Relaxed structures from a DFT study of interstitial H near the interface of pseudomorphic Si0.5Ge0.5 on Si(001)

They can include metastable forms and reference structures, such as a clean host or a free molecule. Learned potentials proposed many of the starting structures, and made any amorphous part.

A periodic cell (Ge60HSi180, net moment 1 μB), relaxed in r2SCAN:
241
Lattice="12.174 0 0 0 12.174 0 0 0 33.1968" pbc="T T T"
Ge 7.911 0.59 0.697
Si 11.591 1.813 0.683
Si 3.046 3.018 0.737
Si 6.675 4.259 0.675
Ge 10.347 5.465 0.673
Ge 1.835 6.666 0.721
Si 5.467 7.96 0.693
Ge 9.122 9.156 0.704
Ge 0.63 10.306 0.707
Si 4.27 11.568 0.732
Ge 0.028 0.016 2.116
Si 3.655 1.203 2.115
Ge 7.253 2.447 2.11
Ge 10.999 3.623 2.104
Si 2.416 4.813 2.115
Ge 6.074 6.101 2.051
Ge 9.787 7.31 2.13
Si 1.231 8.491 2.126
Si 4.897 9.757 2.098
Si 8.488 10.953 2.124
Si 1.867 0.607 3.516
Si 5.449 1.786 3.516
Ge 9.129 3.034 3.521
Si 0.629 4.252 3.521
Ge 4.233 5.47 3.5
Ge 7.9 6.715 3.519
Si 11.638 7.871 3.516
Ge 3.062 9.14 3.508
Si 6.692 10.351 3.503
Ge 10.322 11.548 3.507
Ge 1.229 2.422 4.94
Ge 4.866 3.614 4.939
Si 0.026 6.058 4.886
Si 3.651 7.298 4.901
Si 7.285 8.545 4.884
Ge 10.996 9.69 4.9
Si 2.473 10.993 4.899
Si 6.095 12.162 4.885
Ge 9.728 1.203 4.986
Ge 8.499 4.864 4.96
Si 7.855 0.608 6.32
Si 6.689 4.213 6.349
Ge 10.396 5.469 6.34
Ge 1.846 6.654 6.307
Ge 5.479 7.893 6.286
Ge 9.121 9.062 6.301
Ge 0.65 10.405 6.323
Si 4.288 11.579 6.253
Si 11.581 1.804 6.364
Si 3.043 3.049 6.358
Ge 3.691 1.196 7.706
Si 7.267 2.408 7.71
Si 10.997 3.617 7.712
Si 2.468 4.845 7.74
Ge 6.086 6.043 7.749
Ge 1.207 8.515 7.734
Ge 4.859 9.769 7.691
Ge 8.543 10.957 7.688
Si 0.015 0.026 7.768
Si 9.722 7.266 7.752
Si 1.862 0.587 9.109
Si 5.49 1.86 9.138
Ge 9.135 3.02 9.065
Ge 0.628 4.234 9.144
Si 4.248 5.438 9.145
Si 7.924 6.687 9.12
Ge 6.704 10.364 9.14
Si 10.377 11.503 9.094
Ge 11.529 7.886 9.174
Ge 3.044 9.142 9.169
Ge 9.691 1.127 10.473
Si 1.346 2.393 10.488
Si 4.834 3.636 10.53
Ge 8.509 4.861 10.516
Si 10.919 9.74 10.542
Si 2.416 10.987 10.524
Ge 6.115 0.061 10.568
Si 0.045 6.064 10.561
Ge 3.668 7.256 10.574
Ge 7.314 8.496 10.559
Ge 11.72 1.486 11.698
Ge 10.344 5.568 11.929
Si 9.116 9.214 11.947
Ge 0.604 10.321 11.919
Ge 4.223 11.6 11.943
Si 7.936 0.631 12.009
Si 3.058 3.039 11.959
Ge 6.658 4.231 11.954
Si 1.833 6.624 11.96
Si 5.492 7.887 11.964
H 11.267 2.748 12.664
Si 3.657 1.253 13.348
Ge 1.23 8.46 13.341
Ge 4.887 9.728 13.335
Si 7.327 2.438 13.37
Si 2.434 4.842 13.357
Ge 6.052 6.087 13.412
Ge 9.675 7.394 13.372
Si 8.551 10.998 13.355
Si 0.012 12.087 13.393
Ge 10.837 3.987 13.671
Ge 1.833 0.63 14.737
Ge 5.482 1.84 14.776
Si 0.674 4.332 14.828
Si 4.208 5.458 14.794
Si 7.898 6.679 14.793
Ge 11.542 7.965 14.804
Ge 3.064 9.084 14.791
Ge 6.728 10.39 14.767
Si 10.349 11.573 14.751
Si 9.022 3.087 14.853
Si 6.082 0.013 16.194
Ge 9.725 1.225 16.167
Ge 1.212 2.467 16.198
Si 4.858 3.68 16.18
Si 8.476 4.901 16.211
Ge 0.017 6.12 16.235
Si 3.653 7.26 16.199
Ge 7.309 8.508 16.194
Si 10.942 9.804 16.188
Ge 2.439 10.961 16.198
Si 7.883 0.611 17.569
Si 11.548 1.844 17.584
Si 3.072 3.066 17.574
Si 6.659 4.292 17.57
Si 10.315 5.474 17.571
Si 1.858 6.73 17.613
Si 5.45 7.905 17.571
Si 9.152 9.154 17.569
Si 0.579 10.371 17.572
Si 4.284 11.582 17.575
Si 12.164 0.019 18.935
Si 3.658 1.232 18.93
Si 7.29 2.453 18.916
Si 10.937 3.664 18.939
Si 2.441 4.88 18.944
Si 6.067 6.102 18.947
Si 9.742 7.317 18.924
Si 1.213 8.555 18.942
Si 4.863 9.744 18.925
Si 8.512 10.967 18.93
Si 1.825 0.625 20.285
Si 5.478 1.841 20.292
Si 9.112 3.051 20.29
Si 0.602 4.271 20.287
Si 4.253 5.491 20.312
Si 7.91 6.711 20.285
Si 11.564 7.919 20.292
Si 3.039 9.158 20.297
Si 6.69 10.349 20.287
Si 10.337 11.579 20.291
Si 6.084 0.007 21.645
Si 1.212 2.446 21.647
Si 8.515 4.882 21.646
Si 10.95 9.748 21.646
Si 9.728 1.227 21.651
Si 4.868 3.661 21.66
Si 12.172 6.095 21.651
Si 3.642 7.323 21.655
Si 7.3 8.529 21.652
Si 2.432 10.978 21.656
Si 7.907 0.612 23.011
Si 11.559 1.835 23.006
Si 3.038 3.052 23.01
Si 6.695 4.27 23.013
Si 10.344 5.484 23.006
Si 1.82 6.707 23.013
Si 5.474 7.922 23.011
Si 9.128 9.137 23.01
Si 0.602 10.358 23.006
Si 4.26 11.579 23.011
Si 12.167 0.009 24.367
Si 3.65 1.228 24.369
Si 7.304 2.44 24.369
Si 10.954 3.659 24.368
Si 2.432 4.878 24.368
Si 6.083 6.095 24.37
Si 9.737 7.309 24.368
Si 1.209 8.532 24.369
Si 4.867 9.748 24.366
Si 8.518 10.961 24.37
Si 1.822 0.617 25.724
Si 5.477 1.832 25.726
Si 9.13 3.045 25.728
Si 0.606 4.269 25.727
Si 4.259 5.481 25.727
Si 7.912 6.698 25.728
Si 11.56 7.92 25.73
Si 3.04 9.136 25.723
Si 6.692 10.35 25.727
Si 10.344 11.57 25.729
Si 6.084 0.003 27.084
Si 9.738 1.221 27.091
Si 1.217 2.443 27.085
Si 4.87 3.655 27.088
Si 8.521 4.87 27.088
Si 12.172 6.093 27.089
Si 3.647 7.308 27.081
Si 7.302 8.524 27.087
Si 10.952 9.745 27.09
Si 2.433 10.963 27.08
Si 7.908 0.609 28.445
Si 11.569 1.829 28.446
Si 3.045 3.047 28.445
Si 6.696 4.257 28.449
Si 10.347 5.478 28.447
Si 1.826 6.701 28.446
Si 5.474 7.908 28.439
Si 9.125 9.134 28.449
Si 0.611 10.354 28.441
Si 4.258 11.567 28.44
Si 0.012 0.004 29.805
Si 3.65 1.217 29.802
Si 7.3 2.428 29.811
Si 10.96 3.651 29.807
Si 2.44 4.874 29.804
Si 6.081 6.082 29.803
Si 9.731 7.303 29.805
Si 1.22 8.531 29.802
Si 4.868 9.735 29.791
Si 8.518 10.961 29.808
Si 11.564 7.916 31.15
Si 1.838 0.604 31.175
Si 5.467 1.824 31.17
Si 9.133 3.034 31.162
Si 0.621 4.252 31.161
Si 4.262 5.477 31.174
Si 7.901 6.693 31.163
Si 3.051 9.132 31.161
Si 6.685 10.347 31.157
Si 10.357 11.571 31.154
Si 9.769 1.218 32.523
Si 1.238 2.432 32.537
Si 4.847 3.643 32.54
Si 8.488 4.851 32.508
Si 0.008 6.088 32.491
Si 3.67 7.315 32.525
Si 7.281 8.52 32.516
Si 10.96 9.742 32.5
Si 2.475 10.955 32.533
Si 6.058 12.161 32.519

A periodic cell (Ge60HSi180, net moment 1 μB), relaxed in r2SCAN:
241
Lattice="12.174 0 0 0 12.174 0 0 0 33.1968" pbc="T T T"
Ge 7.905 0.596 0.701
Si 11.586 1.818 0.685
Si 3.041 3.023 0.739
Si 6.671 4.265 0.681
Ge 10.342 5.471 0.677
Ge 1.83 6.67 0.725
Si 5.462 7.964 0.698
Ge 9.114 9.162 0.711
Ge 0.624 10.312 0.709
Si 4.264 11.572 0.735
Ge 0.02 0.021 2.119
Si 3.648 1.208 2.118
Ge 7.246 2.452 2.117
Ge 10.991 3.628 2.108
Si 2.409 4.817 2.12
Ge 6.07 6.108 2.06
Ge 9.781 7.316 2.137
Si 1.223 8.497 2.13
Si 4.887 9.761 2.103
Si 8.477 10.961 2.132
Si 1.858 0.616 3.519
Si 5.439 1.792 3.524
Ge 9.121 3.042 3.527
Si 0.621 4.258 3.527
Ge 4.225 5.476 3.505
Ge 7.893 6.728 3.531
Si 11.63 7.879 3.523
Ge 3.05 9.148 3.513
Si 6.677 10.362 3.514
Ge 10.313 11.557 3.513
Ge 1.218 2.428 4.946
Ge 4.854 3.619 4.947
Si 0.017 6.065 4.893
Si 3.638 7.304 4.904
Si 7.277 8.561 4.897
Ge 10.986 9.701 4.908
Si 2.461 11.005 4.905
Si 6.076 12.17 4.902
Ge 9.718 1.212 4.994
Ge 8.489 4.872 4.968
Si 7.843 0.617 6.329
Ge 10.386 5.479 6.348
Ge 1.837 6.659 6.316
Ge 5.464 7.906 6.288
Ge 9.113 9.088 6.318
Ge 0.64 10.421 6.33
Si 4.262 11.595 6.277
Si 11.569 1.816 6.375
Si 3.029 3.057 6.368
Si 6.678 4.22 6.355
Ge 3.656 1.214 7.738
Si 7.255 2.415 7.718
Si 10.987 3.628 7.724
Ge 6.069 6.054 7.747
Ge 1.199 8.529 7.73
Ge 4.845 9.777 7.701
Ge 8.543 10.984 7.717
Si 0.005 0.038 7.78
Si 2.45 4.849 7.753
Si 9.715 7.282 7.754
Si 5.476 1.865 9.145
Ge 9.123 3.017 9.073
Si 7.908 6.702 9.111
Ge 6.694 10.37 9.146
Si 10.375 11.542 9.13
Si 1.821 0.619 9.15
Ge 0.616 4.236 9.165
Si 4.237 5.443 9.151
Ge 11.527 7.905 9.169
Ge 3.029 9.15 9.178
Ge 9.715 1.17 10.534
Si 4.817 3.638 10.536
Ge 8.479 4.871 10.497
Si 10.913 9.751 10.545
Si 2.399 10.998 10.53
Ge 6.098 0.061 10.571
Si 1.257 2.404 10.569
Si 0.018 6.081 10.562
Ge 3.649 7.26 10.582
Ge 7.305 8.499 10.559
Ge 11.596 1.745 11.939
Ge 10.317 5.542 11.912
Si 9.118 9.193 11.948
Ge 0.585 10.356 11.928
Ge 4.209 11.601 11.948
Si 7.924 0.621 12.001
Si 3.038 3.046 11.962
Ge 6.651 4.222 11.95
Si 1.81 6.627 11.969
Si 5.484 7.884 11.963
H 0.288 4.228 12.311
Si 3.657 1.261 13.348
Ge 11.065 3.688 13.316
Ge 1.225 8.482 13.333
Ge 4.886 9.728 13.335
Si 7.348 2.434 13.366
Si 2.433 4.846 13.373
Ge 6.064 6.084 13.406
Ge 9.681 7.365 13.371
Si 8.558 10.987 13.35
Si 12.162 12.133 13.391
Ge 1.835 0.619 14.738
Ge 5.495 1.838 14.77
Si 9.128 3.077 14.753
Si 0.667 4.28 14.807
Si 4.226 5.457 14.788
Si 7.906 6.673 14.79
Ge 11.549 7.949 14.796
Ge 3.066 9.078 14.789
Ge 6.734 10.381 14.761
Si 10.356 11.554 14.756
Ge 9.737 1.23 16.142
Si 6.091 0.008 16.186
Ge 1.23 2.454 16.209
Si 4.875 3.676 16.171
Si 8.529 4.867 16.151
Ge 0.01 6.082 16.206
Si 3.663 7.252 16.192
Ge 7.315 8.501 16.19
Si 10.946 9.784 16.186
Ge 2.447 10.953 16.195
Si 6.704 4.27 17.527
Si 7.899 0.609 17.552
Si 11.556 1.829 17.577
Si 3.092 3.057 17.573
Si 10.322 5.462 17.561
Si 1.856 6.703 17.584
Si 5.459 7.897 17.565
Si 9.157 9.142 17.568
Si 0.586 10.356 17.566
Si 4.294 11.573 17.569
Si 12.171 0.005 18.929
Si 3.673 1.222 18.926
Si 7.306 2.445 18.904
Si 10.948 3.652 18.929
Si 2.452 4.87 18.934
Si 6.097 6.082 18.917
Si 9.748 7.304 18.917
Si 1.219 8.531 18.922
Si 4.873 9.735 18.921
Si 8.523 10.963 18.919
Si 1.834 0.615 20.277
Si 5.493 1.834 20.285
Si 9.124 3.043 20.284
Si 0.612 4.261 20.278
Si 4.276 5.479 20.29
Si 7.919 6.7 20.278
Si 11.573 7.907 20.282
Si 3.045 9.142 20.283
Si 6.701 10.344 20.28
Si 10.345 11.569 20.287
Si 6.095 0.001 21.639
Si 9.736 1.22 21.647
Si 1.22 2.437 21.64
Si 8.524 4.873 21.641
Si 0.007 6.085 21.644
Si 3.658 7.311 21.639
Si 7.31 8.522 21.643
Si 10.957 9.737 21.639
Si 2.438 10.965 21.644
Si 4.878 3.654 21.65
Si 7.915 0.606 23.007
Si 11.567 1.828 23.001
Si 3.046 3.046 23.002
Si 6.702 4.264 23.008
Si 10.352 5.478 23.002
Si 1.833 6.698 23.001
Si 5.482 7.916 23.002
Si 9.135 9.129 23.004
Si 0.609 10.351 22.999
Si 4.266 11.571 23
Si -0.001 0.002 24.362
Si 3.655 1.221 24.362
Si 7.309 2.435 24.365
Si 10.96 3.653 24.364
Si 2.439 4.872 24.363
Si 6.09 6.09 24.365
Si 9.743 7.303 24.364
Si 1.219 8.524 24.36
Si 4.872 9.743 24.36
Si 8.525 10.954 24.365
Si 1.827 0.612 25.72
Si 5.481 1.827 25.722
Si 9.135 3.041 25.725
Si 0.611 4.265 25.723
Si 4.264 5.478 25.723
Si 7.917 6.694 25.726
Si 11.568 7.915 25.724
Si 3.045 9.133 25.718
Si 6.697 10.346 25.723
Si 10.349 11.566 25.726
Si 6.087 -0.001 27.081
Si 9.741 1.217 27.088
Si 1.22 2.439 27.082
Si 4.873 3.651 27.084
Si 8.524 4.866 27.086
Si 0.001 6.09 27.087
Si 3.65 7.305 27.078
Si 7.305 8.52 27.084
Si 10.956 9.74 27.087
Si 2.436 10.959 27.077
Si 7.91 0.607 28.444
Si 11.571 1.827 28.444
Si 3.046 3.046 28.443
Si 6.697 4.255 28.447
Si 10.349 5.477 28.446
Si 1.828 6.7 28.445
Si 5.476 7.907 28.437
Si 9.127 9.132 28.447
Si 0.613 10.353 28.439
Si 4.26 11.565 28.439
Si 0.012 0.003 29.804
Si 3.65 1.217 29.802
Si 7.299 2.427 29.811
Si 10.96 3.65 29.807
Si 2.44 4.873 29.804
Si 6.08 6.081 29.802
Si 9.73 7.302 29.805
Si 1.219 8.531 29.802
Si 4.868 9.734 29.792
Si 8.518 10.96 29.807
Si 1.836 0.605 31.176
Si 5.465 1.826 31.172
Si 9.131 3.036 31.163
Si 0.62 4.254 31.163
Si 4.26 5.479 31.176
Si 7.899 6.695 31.164
Si 11.561 7.918 31.152
Si 3.049 9.133 31.163
Si 6.684 10.347 31.158
Si 10.355 11.572 31.155
Si 9.764 1.22 32.526
Si 1.234 2.434 32.538
Si 4.845 3.646 32.544
Si 8.485 4.853 32.511
Si 0.005 6.09 32.494
Si 3.667 7.317 32.528
Si 7.277 8.522 32.519
Si 10.954 9.745 32.504
Si 2.47 10.957 32.535
Si 6.055 12.163 32.521

A periodic cell (Ge60HSi180, charge +1), relaxed in r2SCAN:
241
Lattice="12.174 0 0 0 12.174 0 0 0 33.1968" pbc="T T T"
Ge 7.911 0.598 0.696
Si 11.592 1.82 0.681
Si 3.046 3.025 0.737
Si 6.676 4.269 0.678
Ge 10.347 5.474 0.673
Ge 1.835 6.673 0.722
Si 5.467 7.967 0.694
Ge 9.119 9.165 0.706
Ge 0.63 10.312 0.705
Si 4.27 11.574 0.731
Ge 0.03 0.023 2.111
Si 3.657 1.21 2.114
Ge 7.255 2.456 2.109
Ge 11.001 3.632 2.101
Si 2.417 4.82 2.115
Ge 6.078 6.113 2.056
Ge 9.79 7.321 2.13
Si 1.231 8.5 2.126
Si 4.896 9.766 2.099
Si 8.484 10.965 2.127
Si 1.866 0.617 3.513
Si 5.45 1.797 3.514
Ge 9.132 3.045 3.517
Si 0.629 4.261 3.519
Ge 4.234 5.48 3.498
Ge 7.904 6.734 3.523
Si 11.638 7.884 3.518
Ge 3.06 9.152 3.507
Si 6.686 10.367 3.509
Ge 10.325 11.558 3.502
Si 6.088 0.005 4.893
Ge 1.229 2.431 4.937
Ge 4.869 3.623 4.936
Si 0.027 6.069 4.884
Si 3.652 7.31 4.896
Si 7.293 8.568 4.891
Ge 10.997 9.706 4.901
Si 2.47 11.006 4.9
Ge 9.735 1.214 4.979
Ge 8.503 4.877 4.954
Si 7.864 0.617 6.312
Si 6.695 4.223 6.34
Ge 10.397 5.482 6.338
Ge 1.849 6.667 6.302
Ge 5.481 7.91 6.278
Ge 9.127 9.095 6.316
Ge 0.648 10.423 6.327
Si 4.271 11.606 6.265
Si 11.582 1.818 6.364
Si 3.043 3.059 6.353
Ge 3.662 1.22 7.733
Si 7.284 2.416 7.694
Si 10.996 3.63 7.71
Si 2.472 4.857 7.73
Ge 6.096 6.059 7.733
Si 9.725 7.283 7.746
Ge 1.207 8.527 7.725
Ge 4.866 9.789 7.679
Ge 8.557 10.993 7.714
Si 0.013 0.043 7.775
Si 5.51 1.852 9.109
Ge 9.14 3.018 9.066
Ge 0.637 4.245 9.133
Si 4.259 5.451 9.124
Si 7.928 6.699 9.112
Ge 3.043 9.178 9.146
Ge 6.706 10.373 9.136
Si 10.388 11.553 9.131
Si 1.825 0.625 9.151
Ge 11.53 7.91 9.169
Ge 9.743 1.187 10.54
Si 4.889 3.641 10.479
Ge 8.531 4.875 10.5
Si 0.039 6.074 10.538
Ge 3.697 7.295 10.532
Ge 7.324 8.505 10.548
Si 10.92 9.757 10.543
Si 2.408 11.006 10.527
Ge 6.116 0.065 10.562
Si 1.266 2.43 10.552
Si 3.117 3.01 11.879
Ge 6.688 4.222 11.939
Ge 10.377 5.511 11.935
Si 1.833 6.707 11.899
Si 9.128 9.193 11.946
Ge 0.589 10.37 11.923
Ge 4.22 11.61 11.939
Si 7.94 0.62 11.998
Ge 11.615 1.799 11.961
Si 5.503 7.901 11.953
Si 2.734 4.951 13.133
Ge 1.228 8.501 13.339
Ge 4.893 9.736 13.329
Si 8.557 10.983 13.35
Si 3.648 1.259 13.351
Si 7.308 2.413 13.365
Ge 10.87 3.629 13.377
Ge 6.09 6.092 13.384
Ge 9.69 7.351 13.352
Si 12.15 12.148 13.382
H 1.48 4.399 13.937
Ge 1.819 0.611 14.726
Ge 5.473 1.822 14.773
Si 9.048 3.046 14.789
Si 4.272 5.475 14.816
Si 7.918 6.673 14.789
Ge 11.536 7.963 14.781
Ge 3.071 9.093 14.784
Ge 6.734 10.381 14.764
Si 10.348 11.557 14.754
Si 0.319 4.171 15
Ge 9.71 1.208 16.163
Si 4.862 3.656 16.176
Si 8.5 4.866 16.167
Ge 12.15 6.135 16.245
Si 3.649 7.27 16.194
Ge 7.311 8.498 16.188
Si 10.939 9.789 16.187
Ge 2.44 10.957 16.2
Si 6.079 12.172 16.194
Ge 1.213 2.394 16.256
Si 6.681 4.27 17.544
Si 7.878 0.596 17.571
Si 11.52 1.803 17.613
Si 3.078 3.062 17.586
Si 10.286 5.459 17.587
Si 1.857 6.697 17.597
Si 5.454 7.895 17.569
Si 9.148 9.141 17.57
Si 0.578 10.353 17.569
Si 4.284 11.57 17.576
Si 3.66 1.218 18.933
Si 7.29 2.44 18.914
Si 10.934 3.648 18.945
Si 6.079 6.082 18.929
Si 9.729 7.309 18.934
Si 1.209 8.53 18.928
Si 4.862 9.731 18.926
Si 8.509 10.953 18.931
Si 2.439 4.867 18.951
Si 12.156 12.159 18.953
Si 1.823 0.611 20.287
Si 5.478 1.832 20.294
Si 9.107 3.04 20.295
Si 0.598 4.258 20.292
Si 4.264 5.478 20.304
Si 7.901 6.699 20.29
Si 11.562 7.903 20.289
Si 3.035 9.137 20.289
Si 6.688 10.336 20.29
Si 10.327 11.558 20.303
Si 1.21 2.432 21.65
Si 6.083 12.17 21.645
Si 9.725 1.215 21.655
Si 4.867 3.651 21.66
Si 8.512 4.872 21.651
Si 12.171 6.084 21.654
Si 3.646 7.31 21.65
Si 7.296 8.519 21.656
Si 10.947 9.73 21.651
Si 2.429 10.961 21.651
Si 7.904 0.603 23.013
Si 11.556 1.825 23.008
Si 3.036 3.043 23.01
Si 6.692 4.262 23.016
Si 10.341 5.476 23.009
Si 1.823 6.696 23.01
Si 5.471 7.913 23.013
Si 9.124 9.123 23.014
Si 0.601 10.348 23.006
Si 4.257 11.567 23.007
Si 12.166 -0.001 24.368
Si 3.648 1.218 24.367
Si 7.301 2.433 24.371
Si 10.952 3.652 24.369
Si 2.431 4.87 24.369
Si 6.082 6.088 24.373
Si 9.735 7.3 24.372
Si 1.212 8.523 24.367
Si 4.865 9.741 24.368
Si 8.517 10.953 24.371
Si 1.821 0.611 25.724
Si 5.474 1.826 25.726
Si 9.128 3.04 25.73
Si 0.604 4.264 25.728
Si 4.256 5.476 25.729
Si 7.91 6.692 25.732
Si 11.561 7.914 25.73
Si 3.039 9.132 25.724
Si 6.691 10.345 25.728
Si 10.342 11.564 25.73
Si 6.084 -0.001 27.084
Si 9.738 1.216 27.091
Si 1.216 2.439 27.085
Si 4.869 3.65 27.088
Si 8.52 4.865 27.09
Si 12.171 6.09 27.09
Si 3.646 7.305 27.083
Si 7.301 8.519 27.088
Si 10.953 9.74 27.09
Si 2.432 10.96 27.081
Si 7.907 0.608 28.445
Si 11.568 1.828 28.446
Si 3.043 3.046 28.445
Si 6.694 4.255 28.45
Si 10.346 5.477 28.448
Si 1.825 6.7 28.448
Si 5.473 7.907 28.44
Si 9.125 9.132 28.449
Si 0.61 10.353 28.441
Si 4.258 11.566 28.441
Si 0.012 0.004 29.805
Si 3.651 1.218 29.803
Si 7.299 2.428 29.812
Si 10.961 3.651 29.808
Si 2.44 4.875 29.805
Si 6.08 6.082 29.803
Si 9.731 7.303 29.805
Si 1.219 8.532 29.803
Si 4.868 9.735 29.792
Si 8.519 10.961 29.808
Si 1.838 0.606 31.175
Si 5.466 1.828 31.172
Si 9.132 3.038 31.162
Si 0.621 4.255 31.162
Si 4.261 5.48 31.175
Si 7.9 6.696 31.163
Si 11.562 7.919 31.151
Si 3.05 9.134 31.162
Si 6.685 10.349 31.157
Si 10.357 11.574 31.154
Si 9.769 1.222 32.523
Si 1.239 2.436 32.536
Si 4.849 3.648 32.542
Si 8.489 4.856 32.509
Si 0.009 6.092 32.491
Si 3.67 7.319 32.526
Si 7.281 8.524 32.517
Si 10.958 9.748 32.502
Si 2.475 10.959 32.532
Si 6.059 12.165 32.519
